Relaxed structures from a DFT study of the etch step (*O)3Sn(OH) + HCl(g) → (*O)3SnCl + H2O(g) (HCl replacing OH; Sn in place of the reacting Si atom) on α-cristobalite SiO2(101) with 4.9 single silanols per nm²

They can include metastable forms, forms that only their symmetry keeps from distorting, and reference structures, such as a clean host or a free molecule. Many lattices were held, and may come from another functional. Learned potentials proposed many of the starting structures, and made any amorphous part.

A slab (16 H, 64 O, 31 Si and 1 Sn atoms), relaxed in r2SCAN+rVV10 with the first 40 atoms held:
112
Lattice="12.8567 0 0 -2.0524 12.6918 0 0 0 22.5" pbc="T T F"
H 7.08 2.814 6
H 3.353 5.987 6
H -0.375 9.16 6
H 8.755 12.333 6
H 1.73 0.184 6.474
H 10.859 3.357 6.474
H 7.132 6.53 6.474
H 3.405 9.703 6.474
O 5.86 1.102 7.332
O 2.133 4.275 7.332
O 11.262 7.448 7.332
O 7.535 10.621 7.332
Si 6.589 2.542 7.355
Si 2.862 5.715 7.355
Si -0.866 8.888 7.355
Si 8.264 12.061 7.355
Si 2.254 0.295 7.843
O 9.267 0.518 7.774
Si 11.383 3.467 7.843
O 5.539 3.691 7.774
Si 7.656 6.64 7.843
O 1.812 6.864 7.774
Si 3.929 9.813 7.843
O 10.941 10.037 7.774
O 0 2.816 7.898
O 9.129 5.989 7.898
O 5.402 9.162 7.898
O 1.675 12.335 7.898
Si 5.232 0.017 8.345
O 2.383 1.84 8.29
Si 1.505 3.19 8.345
O 11.512 5.013 8.29
Si 10.634 6.363 8.345
O 7.785 8.186 8.29
Si 6.907 9.536 8.345
O 4.058 11.358 8.29
O 7.806 2.577 8.414
O 4.078 5.75 8.414
O 0.351 8.923 8.414
O 9.481 12.096 8.414
Si 9.104 1.717 8.86
O 10.407 2.672 8.866
Si 5.379 4.894 8.856
O 6.682 5.846 8.864
Si 1.651 8.066 8.851
O 2.955 9.02 8.866
Si 10.78 11.239 8.853
O -0.774 12.193 8.864
O 5.226 0.63 9.843
O 1.533 3.875 9.804
O 10.648 7.022 9.818
O 6.955 10.153 9.827
O 1.453 7.496 10.35
O 8.907 1.152 10.371
O 5.194 4.332 10.362
O 10.578 10.671 10.352
Si 4.416 0.475 11.231
O 0.089 2.232 11.218
Si 0.845 3.663 11.241
O 9.092 5.465 11.241
O 5.574 8.357 11.193
Si 6.217 9.847 11.223
O 1.603 11.733 11.244
Si 9.948 6.839 11.254
O 3.373 1.703 11.412
O -0.188 4.867 11.545
O 5.06 10.939 11.462
O 8.976 8.092 11.565
Si 9.44 1.45 11.881
Si 5.647 4.48 11.912
Si 1.909 7.736 11.886
Si 11.028 10.917 11.89
O 10.904 0.816 12.104
O 9.582 3.039 12.142
O 3.383 7.135 12.145
O 7.136 3.904 12.152
O 2.015 9.308 12.242
O -0.392 10.244 12.179
O -1.643 12.487 12.217
Si 12.449 1.183 12.354
O 1.991 3.717 12.387
Si 8.672 4.357 12.355
O 5.709 6.022 12.386
O 11.101 6.824 12.392
Si 4.944 7.439 12.381
O 7.33 9.997 12.401
Si 1.15 10.665 12.389
O 5.427 0.624 12.488
Si 3.257 2.742 12.662
Si -0.425 5.961 12.721
Si 8.69 9.176 12.738
O 4.595 3.637 12.807
O 0.845 6.96 12.83
O 9.923 10.216 12.846
Sn 4.922 12.228 12.903
O 8.448 0.777 12.97
O -0.166 1.852 13.819
O 8.917 4.991 13.836
O 5.157 8.227 13.801
O 1.384 11.332 13.855
O 2.866 1.938 14.027
H 0.751 1.81 14.135
O -0.773 5.206 14.122
H 6.067 8.224 14.135
O 8.346 8.416 14.137
H 3.269 1.071 14.167
H 9.831 4.951 14.154
H 2.267 11.216 14.246
H -0.371 4.342 14.278
H 8.771 7.569 14.315
H 4.599 10.295 14.392
O 4.338 11.23 14.477

A slab (16 H, 64 O, 31 Si and 1 Sn atoms), relaxed in r2SCAN+rVV10 with the first 40 atoms held:
112
Lattice="12.8567 0 0 -2.0524 12.6918 0 0 0 25" pbc="T T F"
H 7.08 2.814 6
H 3.353 5.987 6
H -0.375 9.16 6
H 8.755 12.333 6
H 1.73 0.184 6.474
H 10.859 3.357 6.474
H 7.132 6.53 6.474
H 3.405 9.703 6.474
O 5.86 1.102 7.332
O 2.133 4.275 7.332
O 11.262 7.448 7.332
O 7.535 10.621 7.332
Si 6.589 2.542 7.355
Si 2.862 5.715 7.355
Si -0.866 8.888 7.355
Si 8.264 12.061 7.355
Si 2.254 0.295 7.843
O 9.267 0.518 7.774
Si 11.383 3.467 7.843
O 5.539 3.691 7.774
Si 7.656 6.64 7.843
O 1.812 6.864 7.774
Si 3.929 9.813 7.843
O 10.941 10.037 7.774
O 0 2.816 7.898
O 9.129 5.989 7.898
O 5.402 9.162 7.898
O 1.675 12.335 7.898
Si 5.232 0.017 8.345
O 2.383 1.84 8.29
Si 1.505 3.19 8.345
O 11.512 5.013 8.29
Si 10.634 6.363 8.345
O 7.785 8.186 8.29
Si 6.907 9.536 8.345
O 4.058 11.358 8.29
O 7.806 2.577 8.414
O 4.078 5.75 8.414
O 0.351 8.923 8.414
O 9.481 12.096 8.414
Si 9.104 1.716 8.861
O 10.407 2.672 8.866
Si 5.379 4.894 8.855
O 6.682 5.847 8.864
Si 1.652 8.067 8.851
O 2.956 9.02 8.867
Si 10.779 11.239 8.852
O -0.774 12.193 8.865
O 5.226 0.63 9.842
O 1.532 3.875 9.804
O 10.646 7.025 9.818
O 6.959 10.152 9.827
O 1.452 7.498 10.35
O 8.909 1.152 10.372
O 5.192 4.331 10.36
O 10.574 10.671 10.351
Si 4.417 0.473 11.231
O 0.088 2.231 11.218
Si 0.844 3.662 11.241
O 9.092 5.465 11.24
O 5.569 8.361 11.193
Si 6.215 9.85 11.22
O 1.602 11.731 11.241
Si 9.945 6.84 11.254
O 3.373 1.701 11.413
O 5.059 10.945 11.449
O -0.189 4.866 11.547
O 8.972 8.091 11.57
Si 9.439 1.451 11.883
Si 5.646 4.48 11.91
Si 1.907 7.736 11.886
Si 11.024 10.916 11.888
O 10.903 0.817 12.109
O 9.582 3.04 12.143
O 7.135 3.905 12.149
O 3.382 7.137 12.143
O 2.012 9.308 12.246
O -0.395 10.242 12.173
O -1.645 12.486 12.216
Si 12.449 1.182 12.355
O 1.991 3.715 12.387
Si 8.671 4.358 12.354
O 5.708 6.024 12.381
O 11.099 6.825 12.391
Si 4.943 7.441 12.38
O 7.325 10.002 12.401
Si 1.146 10.665 12.385
O 5.426 0.619 12.489
Si 3.258 2.741 12.662
Si -0.427 5.961 12.721
Si 8.685 9.178 12.739
O 4.594 3.639 12.806
O 0.843 6.959 12.829
O 9.92 10.216 12.846
Sn 4.925 12.224 12.898
O 8.446 0.778 12.97
O -0.164 1.852 13.819
O 8.91 4.993 13.835
O 5.158 8.226 13.801
O 1.378 11.337 13.851
O 2.869 1.937 14.027
H 0.755 1.813 14.132
O -0.777 5.209 14.123
H 6.067 8.214 14.139
O 8.335 8.425 14.141
H 3.267 1.067 14.163
H 9.824 4.958 14.157
H -0.375 4.346 14.282
H 8.771 7.585 14.33
H 2.252 11.202 14.253
H 4.624 10.278 14.375
O 4.364 11.213 14.471

A slab (1 Cl, 17 H, 64 O, 31 Si and 1 Sn atoms), relaxed in r2SCAN+rVV10 with the first 40 atoms held:
114
Lattice="12.8567 0 0 -2.0524 12.6918 0 0 0 25" pbc="T T F"
H 7.08 2.814 6
H 3.353 5.987 6
H -0.375 9.16 6
H 8.755 12.333 6
H 1.73 0.184 6.474
H 10.859 3.357 6.474
H 7.132 6.53 6.474
H 3.405 9.703 6.474
O 5.86 1.102 7.332
O 2.133 4.275 7.332
O 11.262 7.448 7.332
O 7.535 10.621 7.332
Si 6.589 2.542 7.355
Si 2.862 5.715 7.355
Si -0.866 8.888 7.355
Si 8.264 12.061 7.355
Si 2.254 0.295 7.843
O 9.267 0.518 7.774
Si 11.383 3.467 7.843
O 5.539 3.691 7.774
Si 7.656 6.64 7.843
O 1.812 6.864 7.774
Si 3.929 9.813 7.843
O 10.941 10.037 7.774
O 0 2.816 7.898
O 9.129 5.989 7.898
O 5.402 9.162 7.898
O 1.675 12.335 7.898
Si 5.232 0.017 8.345
O 2.383 1.84 8.29
Si 1.505 3.19 8.345
O 11.512 5.013 8.29
Si 10.634 6.363 8.345
O 7.785 8.186 8.29
Si 6.907 9.536 8.345
O 4.058 11.358 8.29
O 7.806 2.577 8.414
O 4.078 5.75 8.414
O 0.351 8.923 8.414
O 9.481 12.096 8.414
Si 5.38 4.891 8.847
Si 1.652 8.065 8.848
Si 9.106 1.716 8.855
O 10.407 2.677 8.863
O 6.678 5.852 8.866
O 2.954 9.02 8.868
Si 10.776 11.239 8.851
O -0.773 12.188 8.866
O 1.552 3.879 9.802
O 10.673 7.019 9.817
O 6.887 10.186 9.828
O 5.237 0.601 9.855
O 8.929 1.134 10.35
O 5.205 4.29 10.337
O 1.466 7.471 10.341
O 10.537 10.664 10.342
O 0.219 2.146 11.201
Si 0.905 3.609 11.248
O 9.157 5.395 11.205
O 5.525 8.439 11.21
O 1.614 11.685 11.242
Si 4.461 0.413 11.261
Si 9.987 6.781 11.251
Si 6.215 9.923 11.271
O 3.433 1.661 11.452
O -0.17 4.77 11.582
O 8.992 8.008 11.581
O 5.133 11.026 11.701
Si 9.509 1.39 11.846
Si 5.707 4.444 11.867
Si 1.931 7.677 11.876
Si 11.047 10.844 11.866
O 10.992 0.767 11.998
O -0.375 10.128 12.046
O 9.654 2.984 12.125
O 7.19 3.858 12.099
O 3.412 7.077 12.135
O -1.583 12.398 12.248
Si 12.524 1.109 12.324
Si 8.731 4.29 12.32
O 5.791 6.013 12.267
Si 4.976 7.393 12.312
O 2.045 9.245 12.253
Si 1.143 10.588 12.341
O 2.059 3.693 12.383
O 11.141 6.762 12.388
O 7.388 9.951 12.397
O 5.431 0.52 12.545
Si 3.33 2.729 12.675
Si -0.395 5.891 12.732
Si 8.722 9.108 12.735
O 4.663 3.641 12.8
O 0.883 6.886 12.821
O 9.979 10.118 12.85
O 8.575 0.698 12.939
Sn 4.952 12.287 13.21
O -0.132 1.796 13.79
O 8.943 4.943 13.8
O 5.234 8.078 13.802
O 1.289 11.224 13.836
H 0.772 1.74 14.139
O 2.956 1.98 14.073
H 9.847 4.892 14.146
H 6.168 8.071 14.083
O 8.339 8.357 14.138
H 4.634 9.512 14.063
O -0.735 5.166 14.151
H 3.492 1.215 14.313
H -0.361 4.288 14.296
H 8.784 7.523 14.331
O 4.278 10.436 14.282
H 2.02 10.861 14.348
H 4.452 10.623 15.219
Cl 6.838 0.295 15.468

A slab (1 Cl, 17 H, 64 O, 31 Si and 1 Sn atoms), relaxed in r2SCAN+rVV10 with the first 40 atoms held:
114
Lattice="12.8567 0 0 -2.0524 12.6918 0 0 0 25" pbc="T T F"
H 7.08 2.814 6
H 3.353 5.987 6
H -0.375 9.16 6
H 8.755 12.333 6
H 1.73 0.184 6.474
H 10.859 3.357 6.474
H 7.132 6.53 6.474
H 3.405 9.703 6.474
O 5.86 1.102 7.332
O 2.133 4.275 7.332
O 11.262 7.448 7.332
O 7.535 10.621 7.332
Si 6.589 2.542 7.355
Si 2.862 5.715 7.355
Si -0.866 8.888 7.355
Si 8.264 12.061 7.355
Si 2.254 0.295 7.843
O 9.267 0.518 7.774
Si 11.383 3.467 7.843
O 5.539 3.691 7.774
Si 7.656 6.64 7.843
O 1.812 6.864 7.774
Si 3.929 9.813 7.843
O 10.941 10.037 7.774
O 0 2.816 7.898
O 9.129 5.989 7.898
O 5.402 9.162 7.898
O 1.675 12.335 7.898
Si 5.232 0.017 8.345
O 2.383 1.84 8.29
Si 1.505 3.19 8.345
O 11.512 5.013 8.29
Si 10.634 6.363 8.345
O 7.785 8.186 8.29
Si 6.907 9.536 8.345
O 4.058 11.358 8.29
O 7.806 2.577 8.414
O 4.078 5.75 8.414
O 0.351 8.923 8.414
O 9.481 12.096 8.414
Si 1.649 8.062 8.848
Si 9.107 1.719 8.853
O 10.408 2.675 8.864
Si 5.379 4.893 8.854
O 6.68 5.849 8.863
O 2.953 9.019 8.868
Si 10.78 11.238 8.853
O -0.774 12.193 8.864
O 1.548 3.885 9.799
O 10.658 7.033 9.812
O 6.903 10.155 9.836
O 5.237 0.616 9.85
O 1.44 7.444 10.324
O 8.932 1.149 10.361
O 5.205 4.314 10.354
O 10.571 10.677 10.353
O 0.156 2.208 11.204
Si 0.875 3.656 11.24
O 9.06 5.51 11.22
Si 9.952 6.858 11.246
Si 4.447 0.469 11.252
O 5.549 8.404 11.269
Si 6.219 9.882 11.27
O 1.608 11.747 11.282
O 3.417 1.711 11.429
O -0.185 4.833 11.553
O 9.004 8.124 11.562
O 5.087 10.989 11.588
Si 9.503 1.503 11.844
Si 5.681 4.473 11.895
Si 1.906 7.687 11.855
Si 11.06 10.903 11.882
O 9.662 3.1 12.043
O 10.95 0.836 12.075
O 7.169 3.889 12.13
O 3.375 7.059 12.103
O -0.366 10.203 12.124
O 2.039 9.265 12.152
O -1.6 12.471 12.222
Si 12.5 1.171 12.342
Si 8.7 4.37 12.319
O 5.749 6.025 12.338
O 2.023 3.723 12.385
O 11.1 6.801 12.387
Si 4.92 7.404 12.382
O 7.366 10.017 12.412
Si 1.18 10.617 12.37
O 5.458 0.625 12.512
Si 3.294 2.757 12.669
Si -0.427 5.938 12.717
Si 8.722 9.191 12.749
O 4.631 3.654 12.814
O 0.842 6.936 12.816
O 9.962 10.222 12.861
O 8.501 0.914 12.958
Sn 5.005 12.337 12.978
O -0.126 1.85 13.806
O 8.947 4.967 13.813
O 1.496 11.211 13.843
O 5.024 8.099 13.861
O 2.91 1.966 14.044
H 0.789 1.808 14.129
H 9.865 4.94 14.124
O -0.774 5.188 14.122
O 8.383 8.43 14.146
H 3.383 1.145 14.231
H 5.914 8.285 14.192
H -0.39 4.313 14.264
H 8.808 7.583 14.322
H 1.863 10.535 14.459
H 3.456 8.806 14.748
O 2.591 9.063 15.115
Cl 4.937 11.515 15.11
H 2.642 8.865 16.054

A slab (1 Cl, 17 H, 64 O, 31 Si and 1 Sn atoms), relaxed in r2SCAN+rVV10 with the first 40 atoms held:
114
Lattice="12.8567 0 0 -2.0524 12.6918 0 0 0 25" pbc="T T F"
H 7.08 2.814 6
H 3.353 5.987 6
H -0.375 9.16 6
H 8.755 12.333 6
H 1.73 0.184 6.474
H 10.859 3.357 6.474
H 7.132 6.53 6.474
H 3.405 9.703 6.474
O 5.86 1.102 7.332
O 2.133 4.275 7.332
O 11.262 7.448 7.332
O 7.535 10.621 7.332
Si 6.589 2.542 7.355
Si 2.862 5.715 7.355
Si -0.866 8.888 7.355
Si 8.264 12.061 7.355
Si 2.254 0.295 7.843
O 9.267 0.518 7.774
Si 11.383 3.467 7.843
O 5.539 3.691 7.774
Si 7.656 6.64 7.843
O 1.812 6.864 7.774
Si 3.929 9.813 7.843
O 10.941 10.037 7.774
O 0 2.816 7.898
O 9.129 5.989 7.898
O 5.402 9.162 7.898
O 1.675 12.335 7.898
Si 5.232 0.017 8.345
O 2.383 1.84 8.29
Si 1.505 3.19 8.345
O 11.512 5.013 8.29
Si 10.634 6.363 8.345
O 7.785 8.186 8.29
Si 6.907 9.536 8.345
O 4.058 11.358 8.29
O 7.806 2.577 8.414
O 4.078 5.75 8.414
O 0.351 8.923 8.414
O 9.481 12.096 8.414
Si 10.775 11.238 8.849
Si 9.105 1.716 8.859
O 10.407 2.673 8.865
Si 5.379 4.893 8.857
O 6.682 5.846 8.864
Si 1.652 8.068 8.855
O 2.958 9.019 8.866
O -0.774 12.188 8.866
O 1.538 3.871 9.806
O 10.655 7.027 9.816
O 6.958 10.152 9.826
O 5.243 0.613 9.851
O 10.523 10.666 10.337
O 8.916 1.149 10.369
O 5.192 4.33 10.363
O 1.457 7.531 10.369
Si 4.445 0.427 11.244
O 0.133 2.195 11.217
O 9.11 5.448 11.223
O 5.599 8.325 11.181
Si 6.226 9.821 11.217
O 1.61 11.697 11.221
Si 0.87 3.635 11.25
Si 9.96 6.825 11.252
O 3.407 1.657 11.439
O 5.051 10.895 11.468
O -0.172 4.827 11.571
O 8.978 8.066 11.577
Si 9.465 1.446 11.874
Si 5.655 4.46 11.912
Si 1.908 7.744 11.912
Si 11.012 10.88 11.863
O 10.927 0.804 12.087
O 9.608 3.035 12.137
O 7.152 3.896 12.13
O 3.392 7.159 12.149
O -0.411 10.168 12.06
O -1.63 12.442 12.213
Si 12.476 1.147 12.349
Si 8.688 4.347 12.342
O 1.988 9.305 12.338
O 2.026 3.687 12.387
O 5.702 6 12.402
O 11.116 6.801 12.386
Si 4.959 7.426 12.38
O 7.337 9.983 12.395
Si 1.099 10.657 12.361
O 5.454 0.539 12.51
Si 3.283 2.704 12.679
Si -0.416 5.936 12.73
Si 8.689 9.153 12.744
O 4.623 3.6 12.812
O 0.857 6.93 12.837
O 9.929 10.184 12.85
Sn 4.984 12.192 12.904
O 8.473 0.779 12.962
O -0.143 1.811 13.816
O 8.92 4.99 13.82
O 5.205 8.227 13.791
O 1.239 11.471 13.758
O 2.894 1.901 14.042
H 3.233 0.998 14.133
H 0.775 1.778 14.134
O -0.778 5.2 14.138
H 6.11 8.166 14.137
O 8.331 8.398 14.142
H 9.83 4.945 14.152
H -0.364 4.348 14.318
H 8.767 7.56 14.333
H 4.921 10.171 14.296
O 4.813 11.116 14.535
H 1.444 11.03 14.601
H 3.606 11.002 15.647
Cl 2.593 10.757 16.475

A slab (1 Cl, 17 H, 64 O, 31 Si and 1 Sn atoms), relaxed in r2SCAN+rVV10 with the first 40 atoms held:
114
Lattice="12.8567 0 0 -2.0524 12.6918 0 0 0 25" pbc="T T F"
H 7.08 2.814 6
H 3.353 5.987 6
H -0.375 9.16 6
H 8.755 12.333 6
H 1.73 0.184 6.474
H 10.859 3.357 6.474
H 7.132 6.53 6.474
H 3.405 9.703 6.474
O 5.86 1.102 7.332
O 2.133 4.275 7.332
O 11.262 7.448 7.332
O 7.535 10.621 7.332
Si 6.589 2.542 7.355
Si 2.862 5.715 7.355
Si -0.866 8.888 7.355
Si 8.264 12.061 7.355
Si 2.254 0.295 7.843
O 9.267 0.518 7.774
Si 11.383 3.467 7.843
O 5.539 3.691 7.774
Si 7.656 6.64 7.843
O 1.812 6.864 7.774
Si 3.929 9.813 7.843
O 10.941 10.037 7.774
O 0 2.816 7.898
O 9.129 5.989 7.898
O 5.402 9.162 7.898
O 1.675 12.335 7.898
Si 5.232 0.017 8.345
O 2.383 1.84 8.29
Si 1.505 3.19 8.345
O 11.512 5.013 8.29
Si 10.634 6.363 8.345
O 7.785 8.186 8.29
Si 6.907 9.536 8.345
O 4.058 11.358 8.29
O 7.806 2.577 8.414
O 4.078 5.75 8.414
O 0.351 8.923 8.414
O 9.481 12.096 8.414
Si 1.651 8.066 8.849
Si 9.104 1.716 8.86
O 10.407 2.673 8.865
Si 5.38 4.894 8.854
O 6.682 5.848 8.864
O 2.955 9.02 8.867
Si 10.779 11.239 8.852
O -0.774 12.193 8.864
O 5.223 0.628 9.843
O 1.539 3.878 9.803
O 10.649 7.023 9.818
O 6.941 10.165 9.824
O 1.453 7.484 10.344
O 8.912 1.146 10.367
O 5.199 4.327 10.358
O 10.575 10.669 10.35
Si 4.422 0.467 11.235
O 0.119 2.217 11.212
Si 0.859 3.656 11.242
O 9.111 5.449 11.242
O 5.545 8.402 11.196
Si 6.208 9.887 11.23
O 1.593 11.732 11.244
Si 9.955 6.83 11.256
O 3.39 1.707 11.422
O 5.083 10.999 11.503
O -0.184 4.85 11.552
O 8.976 8.075 11.575
Si 9.456 1.429 11.874
Si 5.662 4.49 11.903
Si 1.914 7.72 11.878
Si 11.034 10.903 11.886
O 10.927 0.805 12.078
O 9.591 3.02 12.14
O 7.146 3.904 12.15
O 3.389 7.119 12.137
O 2.026 9.295 12.225
O -0.387 10.221 12.161
O -1.625 12.472 12.222
Si 12.468 1.169 12.345
O 2.004 3.717 12.389
Si 8.687 4.341 12.354
O 5.734 6.041 12.352
O 11.111 6.818 12.391
Si 4.946 7.446 12.365
O 7.338 9.997 12.397
Si 1.153 10.647 12.375
O 5.421 0.604 12.498
Si 3.279 2.752 12.665
Si -0.418 5.95 12.722
Si 8.691 9.17 12.736
O 4.611 3.658 12.809
O 0.854 6.948 12.828
O 9.933 10.201 12.845
O 8.491 0.743 12.971
Sn 4.92 12.248 12.992
O -0.158 1.844 13.811
O 8.924 4.969 13.839
O 5.157 8.213 13.802
O 1.397 11.287 13.854
O 2.9 1.963 14.042
H 0.757 1.8 14.135
O -0.766 5.2 14.127
H 6.069 8.203 14.136
O 8.336 8.424 14.143
H 3.365 1.135 14.218
H 9.839 4.943 14.157
H 4.628 10.095 14.23
H -0.373 4.332 14.278
H 8.79 7.6 14.349
H 2.256 11.08 14.254
O 4.399 11.022 14.448
Cl 6.49 1.057 15.543
H 4.369 12.498 15.862

A slab (1 Cl, 15 H, 63 O, 31 Si and 1 Sn atoms), relaxed in r2SCAN+rVV10 with the first 40 atoms held:
111
Lattice="12.8567 0 0 -2.0524 12.6918 0 0 0 25" pbc="T T F"
H 7.08 2.814 6
H 3.353 5.987 6
H -0.375 9.16 6
H 8.755 12.333 6
H 1.73 0.184 6.474
H 10.859 3.357 6.474
H 7.132 6.53 6.474
H 3.405 9.703 6.474
O 5.86 1.102 7.332
O 2.133 4.275 7.332
O 11.262 7.448 7.332
O 7.535 10.621 7.332
Si 6.589 2.542 7.355
Si 2.862 5.715 7.355
Si -0.866 8.888 7.355
Si 8.264 12.061 7.355
Si 2.254 0.295 7.843
O 9.267 0.518 7.774
Si 11.383 3.467 7.843
O 5.539 3.691 7.774
Si 7.656 6.64 7.843
O 1.812 6.864 7.774
Si 3.929 9.813 7.843
O 10.941 10.037 7.774
O 0 2.816 7.898
O 9.129 5.989 7.898
O 5.402 9.162 7.898
O 1.675 12.335 7.898
Si 5.232 0.017 8.345
O 2.383 1.84 8.29
Si 1.505 3.19 8.345
O 11.512 5.013 8.29
Si 10.634 6.363 8.345
O 7.785 8.186 8.29
Si 6.907 9.536 8.345
O 4.058 11.358 8.29
O 7.806 2.577 8.414
O 4.078 5.75 8.414
O 0.351 8.923 8.414
O 9.481 12.096 8.414
Si 10.778 11.239 8.846
Si 9.106 1.717 8.856
O 10.408 2.672 8.864
Si 5.378 4.891 8.853
O 6.679 5.847 8.864
Si 1.65 8.066 8.851
O 2.955 9.02 8.868
O -0.771 12.189 8.866
O 1.563 3.886 9.797
O 10.64 7.025 9.819
O 6.929 10.143 9.838
O 5.253 0.614 9.851
O 5.184 4.295 10.342
O 10.552 10.668 10.337
O 8.933 1.136 10.362
O 1.438 7.505 10.351
O 0.185 2.187 11.185
Si 0.901 3.636 11.239
Si 4.483 0.428 11.256
O 9.108 5.478 11.269
Si 9.976 6.842 11.278
O 5.589 8.351 11.251
Si 6.261 9.825 11.268
O 1.697 11.673 11.266
O 3.415 1.63 11.459
O -0.157 4.807 11.566
O 9.021 8.097 11.625
O 5.1 10.912 11.578
Si 9.53 1.467 11.842
Si 5.69 4.42 11.877
Si 1.935 7.677 11.881
Si 11.07 10.889 11.851
O 10.984 0.8 12.04
O -0.357 10.158 12.04
O 9.676 3.057 12.066
O 7.18 3.825 12.053
O 3.412 7.059 12.06
O -1.552 12.452 12.19
Si 12.53 1.145 12.317
Si 8.696 4.322 12.33
O 5.756 5.961 12.345
O 2.041 9.24 12.314
Si 1.164 10.597 12.35
O 2.055 3.686 12.378
O 11.159 6.793 12.381
Si 4.967 7.36 12.381
O 7.391 9.975 12.421
O 5.498 0.577 12.511
Si 3.309 2.706 12.677
Si -0.393 5.909 12.734
O 4.66 3.58 12.801
O 0.894 6.891 12.838
Si 8.766 9.187 12.804
O 9.996 10.235 12.859
Sn 5.047 12.278 12.944
O 8.553 0.837 12.967
O -0.109 1.817 13.786
O 1.332 11.348 13.794
O 8.819 4.858 13.851
O 5.232 7.96 13.869
H 0.806 1.794 14.111
O 2.917 1.931 14.06
O -0.729 5.168 14.141
H 4.89 8.827 14.113
H 3.334 1.071 14.202
H 9.704 5.053 14.187
H -0.417 4.262 14.255
O 8.644 8.525 14.27
H 7.851 8.01 14.456
H 1.158 10.83 14.585
Cl 4.844 11.273 15.004

A slab (1 Cl, 15 H, 63 O, 31 Si and 1 Sn atoms), relaxed in r2SCAN+rVV10 with the first 40 atoms held:
111
Lattice="12.8567 0 0 -2.0524 12.6918 0 0 0 25" pbc="T T F"
H 7.08 2.814 6
H 3.353 5.987 6
H -0.375 9.16 6
H 8.755 12.333 6
H 1.73 0.184 6.474
H 10.859 3.357 6.474
H 7.132 6.53 6.474
H 3.405 9.703 6.474
O 5.86 1.102 7.332
O 2.133 4.275 7.332
O 11.262 7.448 7.332
O 7.535 10.621 7.332
Si 6.589 2.542 7.355
Si 2.862 5.715 7.355
Si -0.866 8.888 7.355
Si 8.264 12.061 7.355
Si 2.254 0.295 7.843
O 9.267 0.518 7.774
Si 11.383 3.467 7.843
O 5.539 3.691 7.774
Si 7.656 6.64 7.843
O 1.812 6.864 7.774
Si 3.929 9.813 7.843
O 10.941 10.037 7.774
O 0 2.816 7.898
O 9.129 5.989 7.898
O 5.402 9.162 7.898
O 1.675 12.335 7.898
Si 5.232 0.017 8.345
O 2.383 1.84 8.29
Si 1.505 3.19 8.345
O 11.512 5.013 8.29
Si 10.634 6.363 8.345
O 7.785 8.186 8.29
Si 6.907 9.536 8.345
O 4.058 11.358 8.29
O 7.806 2.577 8.414
O 4.078 5.75 8.414
O 0.351 8.923 8.414
O 9.481 12.096 8.414
Si 10.776 11.239 8.849
Si 9.105 1.717 8.854
O 10.408 2.673 8.865
Si 5.38 4.892 8.851
O 6.681 5.847 8.864
Si 1.65 8.065 8.855
O 2.955 9.019 8.866
O -0.773 12.189 8.867
O 1.553 3.864 9.81
O 10.67 7.032 9.812
O 6.92 10.155 9.834
O 5.242 0.617 9.851
O 5.206 4.293 10.344
O 10.526 10.682 10.343
O 8.921 1.145 10.358
O 1.451 7.496 10.354
O 0.173 2.154 11.204
O 9.132 5.444 11.206
Si 9.984 6.819 11.25
O 5.594 8.358 11.232
O 1.662 11.671 11.243
Si 4.476 0.41 11.258
Si 0.891 3.602 11.25
Si 6.243 9.842 11.264
O 3.413 1.623 11.477
O -0.163 4.776 11.586
O 9.007 8.056 11.587
O 5.101 10.936 11.589
Si 9.502 1.448 11.847
Si 5.71 4.45 11.876
Si 1.937 7.688 11.89
Si 11.051 10.859 11.862
O 10.955 0.771 12.034
O -0.371 10.145 12.012
O 9.678 3.037 12.092
O 7.198 3.861 12.096
O 3.413 7.071 12.089
Si 12.495 1.115 12.331
Si 8.73 4.328 12.314
O 5.768 5.992 12.326
O 2.025 9.248 12.301
O -1.587 12.419 12.253
O 2.042 3.639 12.394
O 11.144 6.777 12.378
Si 4.966 7.392 12.384
O 7.392 9.981 12.406
Si 1.145 10.598 12.355
O 5.484 0.548 12.518
Si 3.34 2.714 12.676
Si -0.396 5.904 12.73
O 4.676 3.608 12.801
O 0.889 6.88 12.829
Si 8.733 9.141 12.76
O 9.982 10.163 12.858
O 8.516 0.832 12.96
Sn 5.021 12.248 13.009
O -0.172 1.805 13.799
O 8.949 4.954 13.802
O 5.112 8.083 13.839
O 1.307 11.231 13.84
H 1.073 12.157 13.962
O 3.047 1.929 14.089
H 9.861 4.929 14.129
O -0.763 5.174 14.142
H 0.703 1.715 14.198
H 6.003 8.216 14.188
O 8.399 8.397 14.166
H -0.391 4.296 14.291
H 8.787 7.529 14.326
H 3.738 1.973 14.756
Cl 4.879 11.445 15.135
